Relaxed structures from a DFT study of Zr on Al's site in ScAl7N8 (Cm)

They can include metastable forms and reference structures, such as a clean host or a free molecule. Learned potentials proposed many of the starting structures, and made any amorphous part.

A periodic cell (Al27N32Sc4Zr, net moment 1 μB), relaxed in DD-RSH-CAM:
64
Lattice="-5.0116 6.3218 5.4805 5.0116 6.3218 -5.4805 -5.0257 6.3218 -5.484" pbc="T T T"
Al 0.011 11.058 -8.202
N -0.666 9.512 -7.433
Al -2.533 9.485 -7.323
Al -2.457 12.642 -7.307
N -0.546 12.647 -7.294
Al -2.527 15.808 -7.33
Zr -0.066 6.408 -5.533
Sc 0.033 9.442 -5.517
Al -5.01 9.47 -5.464
N -3.075 9.49 -5.472
N 2.108 9.486 -5.482
Sc -5.032 12.647 -5.459
N -2.97 12.639 -5.487
N -3.041 15.798 -5.472
Al -4.988 15.815 -5.443
Al -2.459 11.07 -4.555
Al -2.467 14.198 -4.552
Al -2.547 7.944 -4.487
Al 2.582 7.92 -4.549
N -5.568 7.97 -4.488
N -5.607 10.953 -4.53
N -0.588 11.135 -4.509
N -5.599 14.337 -4.504
N -5.566 17.313 -4.491
N -0.712 7.944 -4.346
Al -4.992 11.001 -2.798
Al 0.013 11.064 -2.758
N -3.093 4.728 -2.706
Al 0.031 4.735 -2.683
N 1.934 4.758 -2.724
Al -5.011 7.916 -2.712
N -3.119 7.92 -2.679
Al 0.014 7.912 -2.664
N 1.929 7.889 -2.734
N -3.08 11.048 -2.732
N -3.059 14.234 -2.745
Al -4.979 14.285 -2.737
N -5.628 12.62 -2.04
N -0.623 6.317 -1.908
N -5.656 9.49 -1.926
Al -7.517 12.636 -1.91
Al -2.463 12.642 -1.869
N -0.588 12.636 -1.937
N -0.523 3.133 -1.81
Al -2.429 3.15 -1.824
Al -2.513 6.322 -1.828
Al -2.442 9.49 -1.808
N -0.532 9.506 -1.783
Al -4.989 6.3 0.034
N -3.027 6.323 0.026
Sc -5.016 9.442 0.01
N -2.952 9.489 0.013
Sc -9.992 12.639 -0.013
N -7.867 12.648 -0.015
N -2.917 12.614 0.009
Al -2.457 4.721 0.933
Al -2.451 7.924 0.945
N -5.602 7.788 0.978
Al -7.499 11.038 0.973
Al -2.422 11.031 0.958
N -5.629 11.04 1.074
N -3.099 4.733 2.734
Al -4.993 7.882 2.733
N -3.096 7.902 2.74

A periodic cell (Al27N32Sc4Zr, charge -1, net moment 2 μB), relaxed in DD-RSH-CAM:
64
Lattice="-5.0116 6.3218 5.4805 5.0116 6.3218 -5.4805 -5.0257 6.3218 -5.484" pbc="T T T"
Al 0.001 11.055 -8.187
N -0.671 9.509 -7.423
Al -2.537 9.486 -7.329
Al -2.461 12.642 -7.311
N -0.553 12.642 -7.293
Al -2.537 15.798 -7.329
Sc 0.02 9.398 -5.499
N -3.061 9.484 -5.474
N 2.101 9.485 -5.472
N -2.956 12.642 -5.486
N -3.061 15.801 -5.474
Al -4.996 9.469 -5.445
Sc -5.019 12.642 -5.426
Al -4.996 15.815 -5.445
Al -2.444 11.066 -4.564
Al -2.444 14.218 -4.564
Al -2.529 7.916 -4.49
Al 2.59 7.923 -4.546
N -5.558 7.979 -4.477
N -5.595 10.945 -4.504
N -0.573 11.131 -4.529
N -5.595 14.339 -4.505
N -5.558 17.305 -4.477
N -0.705 7.914 -4.331
N -3.054 11.045 -2.753
Al 0.017 11.059 -2.773
N -3.054 14.238 -2.753
N -3.117 4.728 -2.674
Al 0.009 4.744 -2.667
N 1.924 4.759 -2.734
Al -5.01 7.907 -2.706
N -3.117 7.912 -2.674
Al 0.009 7.897 -2.667
N 1.923 7.881 -2.734
Al -4.983 10.992 -2.741
Al -4.983 14.293 -2.742
N -5.671 12.643 -2.09
N -0.569 12.642 -1.977
N -0.622 6.32 -1.864
N -5.683 9.453 -1.943
Al -7.547 12.642 -1.911
Al -2.439 12.642 -1.884
N -0.524 3.13 -1.787
Al -2.431 3.151 -1.812
Al -2.511 6.32 -1.812
Al -2.431 9.489 -1.812
N -0.524 9.51 -1.787
Zr -5.053 12.642 -0.145
Al -4.987 6.32 0.035
N -3.025 6.32 0.038
N -2.911 9.477 0.008
Sc -4.992 9.565 -0.019
N -7.921 12.642 -0.024
N -2.809 12.642 -0.007
Sc -0.016 12.642 -0.018
Al -2.448 4.715 0.943
Al -2.449 7.925 0.943
Al -2.422 11.039 0.935
N -5.584 7.831 0.952
Al -7.54 11.046 0.991
N -5.716 11.049 1.15
N -3.104 4.727 2.732
Al -4.994 7.904 2.708
N -3.104 7.913 2.732

A periodic cell (Al27N32Sc4Zr, charge -2, net moment 3 μB), relaxed in DD-RSH-CAM:
64
Lattice="-5.0116 6.3218 5.4805 5.0116 6.3218 -5.4805 -5.0257 6.3218 -5.484" pbc="T T T"
Al -0.002 11.056 -8.194
N -0.682 9.52 -7.442
Al -2.539 9.483 -7.344
Al -2.469 12.642 -7.325
N -0.564 12.642 -7.306
Al -2.539 15.8 -7.344
Sc 0.005 9.346 -5.518
Al -4.995 9.466 -5.453
N -3.066 9.483 -5.493
N 2.097 9.495 -5.489
N -2.951 12.642 -5.497
Al -4.995 15.818 -5.453
N -3.066 15.801 -5.493
Sc -5.015 12.642 -5.404
Al 2.589 7.933 -4.571
Al -2.439 11.054 -4.582
N -0.571 11.12 -4.555
Al -2.439 14.23 -4.582
Al -2.547 7.896 -4.509
N -5.557 7.992 -4.477
N -5.596 10.934 -4.517
N -5.596 14.35 -4.517
N -5.557 17.292 -4.477
N -0.745 7.918 -4.293
N 1.913 4.762 -2.75
N 1.913 7.878 -2.75
N -3.056 11.041 -2.775
Al 0.026 11.056 -2.8
N -3.056 14.243 -2.775
N -3.128 4.733 -2.675
Al -0.005 4.742 -2.661
Al -5.014 7.906 -2.713
N -3.128 7.907 -2.675
Al -0.005 7.898 -2.661
Al -5.003 11.005 -2.728
Al -5.003 14.279 -2.728
N -5.662 12.642 -2.152
N -5.694 9.442 -1.962
N -0.561 12.642 -2.035
Al -7.514 12.642 -1.895
Al -2.422 12.642 -1.933
N -0.527 3.119 -1.791
Al -2.437 3.152 -1.828
Al -2.513 6.32 -1.815
N -0.621 6.32 -1.84
Al -2.437 9.488 -1.828
N -0.527 9.521 -1.792
Zr -4.942 12.642 -0.094
N -2.673 12.642 -0.05
Al -4.994 6.32 0.022
N -3.032 6.32 0.033
N -2.914 9.466 -0.008
Sc -5.007 9.616 -0.037
N -7.996 12.642 -0.032
Sc -0.11 12.642 -0.044
Al -2.448 4.716 0.933
N -5.583 7.842 0.926
Al -2.448 7.924 0.933
Al -2.422 11.029 0.909
Al -7.559 11.067 0.971
N -5.757 11.044 1.187
N -3.101 4.727 2.72
Al -4.986 7.906 2.681
N -3.101 7.913 2.72

A periodic cell (Al27N32Sc4Zr, charge -3, net moment 2 μB), relaxed in DD-RSH-CAM:
64
Lattice="-5.0116 6.3218 5.4805 5.0116 6.3218 -5.4805 -5.0257 6.3218 -5.484" pbc="T T T"
Al 0.017 11.083 -8.208
N -0.665 9.568 -7.469
Al -2.511 9.471 -7.324
Al -2.457 12.643 -7.288
N -0.551 12.629 -7.287
Sc -0.027 9.318 -5.527
N -3.051 9.477 -5.471
N 2.072 9.462 -5.476
N -2.965 12.643 -5.466
N -3.046 15.807 -5.474
Al -4.982 15.855 -5.454
Al -4.989 9.436 -5.428
Sc -5.035 12.637 -5.297
Al 2.567 7.893 -4.553
Al -2.438 11.058 -4.56
N -0.572 11.124 -4.551
Al -2.43 14.227 -4.564
N -5.566 7.932 -4.496
Al -2.485 7.907 -4.496
N -5.608 10.88 -4.494
N -5.611 14.413 -4.536
N -5.568 17.335 -4.489
N -0.699 7.927 -4.226
N -3.049 11.032 -2.768
Al 0.008 11.056 -2.793
Al -4.992 14.34 -2.752
N -3.047 14.259 -2.767
N -3.103 4.742 -2.677
N 1.945 4.762 -2.702
Al -4.995 7.854 -2.733
N -3.107 7.892 -2.671
N 1.929 7.874 -2.712
Al -5.019 10.979 -2.663
Al 0.042 4.748 -2.584
Al 0.025 7.887 -2.608
N -5.656 12.689 -2.327
N -5.688 9.349 -2.011
N -0.591 12.643 -2.011
Al -7.519 9.49 -1.85
Al -7.478 12.639 -1.932
Al -2.473 12.64 -1.879
N -0.521 3.111 -1.754
Al -2.429 3.153 -1.81
Al -2.481 6.318 -1.797
N -0.594 6.321 -1.757
Al -2.442 9.493 -1.811
N -0.527 9.529 -1.773
Zr -5.19 12.634 -0.21
Sc -5.062 9.666 -0.074
Al -4.982 6.323 0.033
N -3.018 6.32 0.05
N -2.953 9.503 0.003
N -7.902 12.643 -0.025
N -2.827 12.637 -0.019
Al -2.456 4.686 0.943
N -5.581 7.842 0.931
Al -2.465 7.958 0.936
Al -2.448 11.062 0.932
Al -7.465 11.058 0.973
N -5.68 11.032 1.287
N -3.117 4.721 2.722
Al -5.001 7.912 2.69
N -3.114 7.92 2.728
Sc -5.003 6.314 5.417

A periodic cell (Al27N32Sc4Zr, charge -1), relaxed in DD-RSH-CAM:
64
Lattice="-5.0116 6.3218 5.4805 5.0116 6.3218 -5.4805 -5.0257 6.3218 -5.484" pbc="T T T"
Al 0.001 11.058 -8.189
N -0.678 9.516 -7.433
Al -2.54 9.488 -7.335
Al -2.467 12.642 -7.32
N -0.564 12.642 -7.304
Al -2.54 15.796 -7.335
Sc -0.019 9.341 -5.497
Al -4.99 9.469 -5.462
N -3.057 9.477 -5.48
N 2.074 9.486 -5.48
N -2.954 12.642 -5.49
Al -4.991 15.815 -5.462
N -3.057 15.807 -5.48
Sc -5.018 12.642 -5.423
Al -2.446 11.058 -4.575
Al -2.446 14.226 -4.574
Al -2.531 7.875 -4.505
N -5.563 7.993 -4.482
Al 2.604 7.955 -4.537
N -5.611 10.939 -4.523
N -0.576 11.116 -4.544
N -5.61 14.345 -4.523
N -5.563 17.291 -4.482
N -0.718 7.847 -4.339
Al -5.008 10.977 -2.769
N -3.071 11.048 -2.753
Al 0.034 11.052 -2.792
N -3.071 14.236 -2.753
Al -5.009 14.307 -2.768
N -3.124 4.732 -2.681
Al -0.012 4.763 -2.683
N 1.913 4.761 -2.744
Al -5.01 7.905 -2.709
N -3.124 7.908 -2.681
Al -0.012 7.877 -2.684
N 1.914 7.879 -2.744
N -5.641 12.642 -2.086
N -5.688 9.447 -1.952
Al -2.394 12.642 -1.956
N -0.551 12.642 -2.017
Al -7.537 12.642 -1.883
N -0.531 3.131 -1.805
Al -2.444 3.161 -1.82
Al -2.517 6.32 -1.815
N -0.629 6.32 -1.844
Al -2.443 9.479 -1.82
N -0.53 9.509 -1.805
Zr -4.828 12.641 -0.22
Al -5 6.32 0.024
N -3.041 6.32 0.032
N -2.938 9.476 0
Sc -5.03 9.621 -0.016
N -8.012 12.642 -0.034
N -2.737 12.642 -0.043
Sc -0.075 12.642 -0.031
Al -2.468 4.719 0.928
N -5.587 7.847 0.937
Al -2.467 7.922 0.928
Al -2.408 11.008 0.943
Al -7.543 11.087 0.976
N -5.73 11.115 1.142
N -3.09 4.73 2.728
Al -4.978 7.91 2.689
N -3.09 7.91 2.727

A periodic cell (Al27N32Sc4Zr, charge -3), relaxed in DD-RSH-CAM:
64
Lattice="-5.0116 6.3218 5.4805 5.0116 6.3218 -5.4805 -5.0257 6.3218 -5.484" pbc="T T T"
Al 0.006 11.073 -8.181
N -0.687 9.563 -7.437
Al -2.533 9.492 -7.335
Al -2.459 12.642 -7.309
N -0.555 12.641 -7.289
Al -2.533 15.793 -7.334
Sc 0.014 9.281 -5.525
N -3.059 9.479 -5.483
N 2.112 9.483 -5.475
N -2.945 12.642 -5.482
N -3.059 15.805 -5.482
Al -4.989 9.456 -5.426
Al -4.989 15.828 -5.427
Sc -5.009 12.642 -5.343
Al 2.575 7.902 -4.57
Al -2.413 11.051 -4.583
N -0.55 11.111 -4.568
Al -2.412 14.234 -4.583
Al -2.529 7.907 -4.485
N -5.55 7.98 -4.46
N -5.586 10.919 -4.475
N -5.586 14.365 -4.476
N -5.55 17.303 -4.459
N -0.747 7.946 -4.225
N -3.011 11.029 -2.788
Al 0.005 11.039 -2.803
N -3.012 14.255 -2.787
N -3.121 4.74 -2.654
N 1.924 4.772 -2.733
Al -5.006 7.887 -2.701
N -3.121 7.9 -2.653
N 1.923 7.869 -2.732
Al -4.961 10.965 -2.677
Al -4.961 14.318 -2.679
Al 0.017 4.754 -2.634
Al 0.017 7.888 -2.632
N -5.742 12.643 -2.214
N -5.7 9.396 -1.958
N -0.551 12.642 -2.038
Al -7.594 12.641 -1.936
Al -2.438 12.641 -1.89
N -0.515 3.125 -1.758
Al -2.421 3.151 -1.811
Al -2.493 6.32 -1.795
N -0.605 6.32 -1.787
Al -2.423 9.489 -1.811
N -0.516 9.517 -1.758
Zr -5.233 12.65 -0.287
Al -4.974 6.32 0.032
N -2.9 9.477 0.007
Sc -4.999 9.682 -0.048
N -7.947 12.643 -0.033
N -2.654 12.642 -0.033
Sc -0.105 12.642 -0.044
N -3.009 6.319 0.052
Al -2.444 4.699 0.947
N -5.562 7.851 0.913
Al -2.444 7.94 0.947
Al -2.437 11.059 0.909
Al -7.539 11.056 0.993
N -5.756 11.021 1.252
N -3.125 4.706 2.717
Al -5.006 7.924 2.677
N -3.124 7.934 2.718

A periodic cell (Al27N32Sc4Zr, charge -2, net moment 1 μB), relaxed in DD-RSH-CAM:
64
Lattice="-5.0116 6.3218 5.4805 5.0116 6.3218 -5.4805 -5.0257 6.3218 -5.484" pbc="T T T"
Al -0.011 11.054 -8.192
N -0.679 9.511 -7.436
Al -2.539 9.487 -7.347
Al -2.468 12.64 -7.33
N -0.567 12.639 -7.305
Al -2.539 15.795 -7.338
Sc -0.001 9.327 -5.51
Al -4.988 9.47 -5.452
N -3.058 9.482 -5.493
N 2.096 9.504 -5.487
N -2.945 12.642 -5.498
N -3.077 15.799 -5.491
Sc -5.006 12.635 -5.41
Al -5.005 15.816 -5.449
Al 2.6 7.949 -4.568
Al -2.43 11.054 -4.587
N -0.563 11.112 -4.556
Al -2.433 14.234 -4.587
Al -2.545 7.884 -4.506
N -5.551 8.003 -4.47
N -5.593 10.939 -4.502
N -5.597 14.335 -4.513
N -5.574 17.287 -4.473
N -0.743 7.9 -4.284
N 1.906 4.763 -2.756
N 1.913 7.877 -2.752
N -3.044 11.041 -2.78
Al 0.033 11.053 -2.8
N -3.059 14.245 -2.777
N -3.139 4.733 -2.668
Al -0.017 4.748 -2.682
Al -5.012 7.903 -2.706
N -3.127 7.905 -2.673
Al -0.006 7.89 -2.658
Al -4.987 10.984 -2.725
Al -5 14.287 -2.745
N -5.65 12.636 -2.102
N -0.551 12.641 -2.043
N -5.694 9.435 -1.95
Al -7.532 12.645 -1.884
Al -2.408 12.646 -1.944
N -0.527 3.124 -1.792
Al -2.439 3.157 -1.825
Al -2.516 6.318 -1.813
N -0.625 6.315 -1.837
Al -2.432 9.484 -1.829
N -0.522 9.52 -1.791
Zr -4.921 12.644 -0.145
N -2.65 12.668 -0.064
Al -4.997 6.321 0.023
N -3.036 6.318 0.034
N -2.901 9.455 -0.013
Sc -4.991 9.645 -0.03
N -8.02 12.644 -0.034
Sc -0.137 12.645 -0.041
Al -2.45 4.72 0.934
N -5.578 7.849 0.926
Al -2.452 7.918 0.928
Al -2.447 11.038 0.892
Al -7.584 11.074 0.975
N -5.79 11.063 1.176
N -3.092 4.728 2.725
Al -4.982 7.909 2.68
N -3.095 7.912 2.72
